Relaxed structures: Fm-3m SrF2(110) on P213 ZrOS(110)

2 cells of SrF2(110) on 1 of ZrOS(110), with [001] along [001]; the film is strained by −1.1% and −1.1% in the plane and +1.0% along its normal. The learned potential PET-MAD placed the film on the substrate, for up to three pairs of terminations. DFT then relaxed up to 6 Å on each side of the interface, with the rest of the substrate held and the rest of the film rigid, and the same atoms of each slab alone.

The interface (36 F, 20 O, 20 S, 18 Sr and 20 Zr atoms), relaxed in r2SCAN+rVV10:
114
Lattice="5.708 0 0 0 8.0724 0 0 0 50.4" pbc="T T F"
S 5.125 6.307 6.515
S 0.274 2.587 7.008
O 2.346 5.165 7.286
Zr 4.727 0.52 7.534
O 3.213 1.991 7.826
Zr 3.85 4.045 7.846
Zr 1.07 5.971 8.557
O 0.639 8.054 8.555
O 5.167 4.804 9.223
Zr 1.822 1.511 9.26
S 3.314 7.425 9.312
S 2.386 4.021 9.955
S 5.21 2.026 10.562
O 2.308 1.268 11.276
Zr 4.704 4.633 11.269
S 0.479 6.715 11.272
Zr 3.876 0 11.845
O 3.394 6.054 12.037
O 0.54 4.036 12.527
Zr 1.022 2.018 12.719
O 5.168 0.764 13.291
S 3.327 3.367 13.291
Zr 1.832 5.482 13.291
S 2.381 0 13.96
S 5.235 6.054 14.64
Zr 4.686 0.572 15.309
S 0.473 2.687 15.309
O 2.314 5.291 15.309
Zr 3.876 4.036 15.881
O 3.394 2.018 16.073
O 0.54 0 16.563
Zr 1.022 6.054 16.755
Zr 1.832 1.446 17.327
O 5.168 4.8 17.327
S 3.327 7.404 17.327
S 2.381 4.036 17.996
S 5.235 2.018 18.677
O 2.314 1.254 19.345
Zr 4.686 4.609 19.345
S 0.473 6.723 19.345
Zr 3.876 0 19.918
O 3.394 6.054 20.109
O 0.54 4.036 20.6
Zr 1.025 2.014 20.79
O 5.161 0.775 21.361
S 3.334 3.364 21.362
Zr 1.826 5.486 21.352
S 2.373 0.014 22.042
S 5.224 6.089 22.679
Zr 4.707 0.534 23.39
S 0.534 2.616 23.41
O 2.249 5.261 23.356
Zr 3.852 4.079 23.944
O 3.512 2.023 24.237
Zr 0.975 5.991 24.841
O 0.401 0.017 24.887
O 5.119 4.783 25.296
S 3.206 7.345 25.264
Zr 1.911 1.44 25.379
S 2.238 3.985 26.053
F 0.914 6.346 27.005
F 0.632 1.62 27.143
F 3.26 1.588 27.206
Sr 4.85 3.697 27.44
Sr 4.821 7.802 27.55
F 4.231 5.726 28.368
F 0.567 3.731 29.397
Sr 2.028 5.746 29.359
Sr 1.946 1.723 29.492
F 3.415 3.557 29.47
F 0.563 7.794 29.489
F 3.366 7.901 29.504
F 0.525 1.73 31.494
F 3.373 1.715 31.54
Sr 4.812 3.754 31.49
F 0.573 5.743 31.464
F 3.36 5.747 31.473
Sr 4.812 7.751 31.511
Sr 1.956 1.717 33.552
F 0.516 3.735 33.552
F 3.393 3.736 33.551
Sr 1.956 5.753 33.552
F 0.516 7.771 33.552
F 3.393 7.772 33.551
F 0.539 1.718 35.614
F 3.37 1.716 35.614
Sr 4.809 3.735 35.614
F 0.539 5.754 35.614
F 3.37 5.753 35.614
Sr 4.809 7.771 35.614
Sr 1.956 1.717 37.676
F 0.516 3.735 37.676
F 3.393 3.736 37.676
Sr 1.956 5.753 37.676
F 0.516 7.771 37.676
F 3.393 7.772 37.676
Sr 4.81 3.736 39.717
Sr 4.81 7.772 39.717
F 0.545 1.716 39.75
F 3.369 1.716 39.751
F 0.545 5.752 39.75
F 3.369 5.752 39.751
F 0.517 3.732 41.775
F 3.391 3.733 41.775
F 0.517 7.769 41.775
F 3.391 7.769 41.775
Sr 1.955 1.714 41.858
Sr 1.955 5.751 41.858
Sr 4.809 3.731 43.711
Sr 4.809 7.767 43.711
F 0.463 1.713 43.844
F 3.451 1.712 43.844
F 0.463 5.749 43.844
F 3.451 5.748 43.844

The strained slab of Fm-3m SrF2(110) alone (36 F and 18 Sr atoms), relaxed in r2SCAN+rVV10:
54
Lattice="5.708 0 0 0 8.0724 0 0 0 30.24" pbc="T T F"
F 0.459 1.728 6.888
F 3.447 1.726 6.889
F 0.46 5.764 6.888
F 3.447 5.763 6.892
Sr 4.806 3.745 7.024
Sr 4.807 7.78 7.025
Sr 1.953 1.729 8.873
Sr 1.951 5.764 8.873
F 0.515 3.746 8.958
F 3.388 3.746 8.958
F 0.515 7.782 8.96
F 3.387 7.783 8.959
F 0.538 1.73 10.988
F 3.362 1.73 10.987
Sr 4.805 3.748 11.019
F 0.538 5.766 10.988
F 3.362 5.766 10.987
Sr 4.805 7.784 11.019
Sr 1.95 1.731 13.06
F 0.511 3.748 13.059
F 3.388 3.75 13.059
Sr 1.95 5.767 13.06
F 0.511 7.785 13.059
F 3.388 7.786 13.059
F 0.533 1.732 15.121
F 3.365 1.73 15.122
Sr 4.804 3.749 15.122
F 0.533 5.768 15.121
F 3.365 5.767 15.122
Sr 4.804 7.785 15.122
Sr 1.95 1.731 17.184
F 0.511 3.748 17.184
F 3.388 3.75 17.184
Sr 1.95 5.767 17.184
F 0.511 7.785 17.184
F 3.388 7.786 17.184
Sr 4.804 3.75 19.225
Sr 4.804 7.786 19.225
F 0.54 1.73 19.258
F 3.363 1.73 19.259
F 0.54 5.766 19.258
F 3.363 5.766 19.259
F 0.512 3.746 21.282
F 3.386 3.747 21.283
F 0.512 7.782 21.282
F 3.386 7.783 21.283
Sr 1.949 1.728 21.366
Sr 1.949 5.764 21.366
Sr 4.803 3.744 23.219
Sr 4.803 7.781 23.219
F 0.457 1.727 23.351
F 3.446 1.726 23.352
F 0.457 5.763 23.351
F 3.446 5.762 23.352
